Relaxed structures from a DFT study of gaseous BaMe; name: methylbarium

They can include metastable forms and fragments. An ion may have rearranged or come apart. Learned potentials proposed many of the starting structures.

The neutral form of BaMe (1 Ba, 1 C and 3 H atoms, doublet), relaxed in ωB97X-D3(BJ):
5
pbc="F F F"
Ba 0.673 -1.368 1.783
C -0.073 0.148 -0.193
H -1.058 0.623 -0.04
H -0.161 -0.388 -1.155
H 0.619 0.985 -0.395

The cation of BaMe (1 Ba, 1 C and 3 H atoms, charge +1, singlet), relaxed in ωB97X-D3(BJ):
5
pbc="F F F"
Ba -0.979 -1.697 1.172
C 0.1 0.172 -0.119
H 1.17 0.013 -0.336
H 0.065 1.151 0.39
H -0.356 0.361 -1.107

The anion of BaMe (1 Ba, 1 C and 3 H atoms, charge -1, singlet), relaxed in ωB97X-D3(BJ):
5
pbc="F F F"
Ba 0.688 -1.394 1.815
C -0.078 0.159 -0.207
H -1.054 0.648 -0.031
H -0.188 -0.392 -1.16
H 0.633 0.979 -0.417
